Relaxed surfaces of ZnBiF7 (Pmma)

Miller indices refer to the conventional cell with roughly a = 7.3 Å, b = 5.8 Å, c = 6.8 Å. A slab's termination, or an adsorbate's site, needn't be the most stable one. Unless it was free, the lattice is the bulk crystal's, which may come from another functional.

A (001) slab (4 Bi, 28 F and 4 Zn atoms), relaxed in r2SCAN+rVV10:
36
Lattice="5.8002 0 0 0 7.2895 0 0 0 27.9753" pbc="T T F"
F 2.9 1.822 7.227
F 1.441 0.404 9.243
F 4.359 0.404 9.243
Bi 2.9 1.822 9.181
F 1.441 3.24 9.243
F 4.359 3.24 9.243
F 0 5.467 10.242
F 2.9 5.467 10.298
Zn 0 0.003 10.733
Zn 0 3.642 10.733
F 2.9 1.822 11.146
F 0 1.822 11.238
F 1.442 4.049 12.22
F 4.359 4.049 12.22
F 1.442 6.885 12.22
F 4.359 6.885 12.22
Bi 2.9 5.467 12.266
F 2.9 1.822 13.753
F 2.9 5.467 14.223
Bi 2.9 1.822 15.71
F 1.442 0.405 15.756
F 4.359 0.405 15.756
F 1.442 3.24 15.756
F 4.359 3.24 15.756
F 0 5.467 16.737
F 2.9 5.467 16.829
Zn 0 3.647 17.243
Zn 0 7.287 17.243
F 0 1.822 17.733
F 2.9 1.822 17.677
F 1.441 4.049 18.732
F 4.359 4.049 18.732
F 1.441 6.885 18.732
F 4.359 6.885 18.732
Bi 2.9 5.467 18.794
F 2.9 5.467 20.748

A (001) slab (6 Bi, 42 F and 6 Zn atoms), relaxed in r2SCAN+rVV10 with the first 20 atoms held:
54
Lattice="5.8002 0 0 0 7.2895 0 0 0 34.4861" pbc="T T F"
F 2.9 1.822 13.741
F 2.9 5.467 14.235
Bi 2.9 1.822 15.697
F 1.439 0.406 15.75
F 4.361 0.406 15.75
F 1.439 3.239 15.75
F 4.361 3.239 15.75
F 0 5.467 16.742
F 2.9 5.467 16.825
Zn 0 0 17.243
Zn 0 3.645 17.243
F 0 1.822 17.744
F 2.9 1.822 17.662
F 1.439 4.051 18.736
F 4.361 4.051 18.736
F 1.439 6.884 18.736
F 4.361 6.884 18.736
Bi 2.9 5.467 18.789
F 2.9 1.822 20.252
F 2.9 5.467 20.745
F 2.9 1.822 7.228
F 1.442 0.405 9.247
F 4.359 0.405 9.247
Bi 2.9 1.822 9.183
F 1.442 3.24 9.247
F 4.359 3.24 9.247
F 0 5.467 10.249
F 2.9 5.467 10.309
Zn 0 0.002 10.739
Zn 0 3.642 10.739
F 2.9 1.822 11.148
F 0 1.822 11.243
F 1.442 4.05 12.228
F 4.358 4.05 12.228
F 1.442 6.885 12.228
F 4.358 6.885 12.228
Bi 2.9 5.467 12.277
Bi 2.9 1.822 22.209
F 1.442 0.405 22.258
F 4.358 0.405 22.258
F 1.442 3.24 22.258
F 4.358 3.24 22.258
F 0 5.467 23.243
F 2.9 5.467 23.339
Zn 0 3.647 23.748
Zn 0 7.287 23.748
F 0 1.822 24.237
F 2.9 1.822 24.177
F 1.442 4.049 25.239
F 4.359 4.049 25.239
F 1.442 6.885 25.239
F 4.359 6.885 25.239
Bi 2.9 5.467 25.303
F 2.9 5.467 27.258
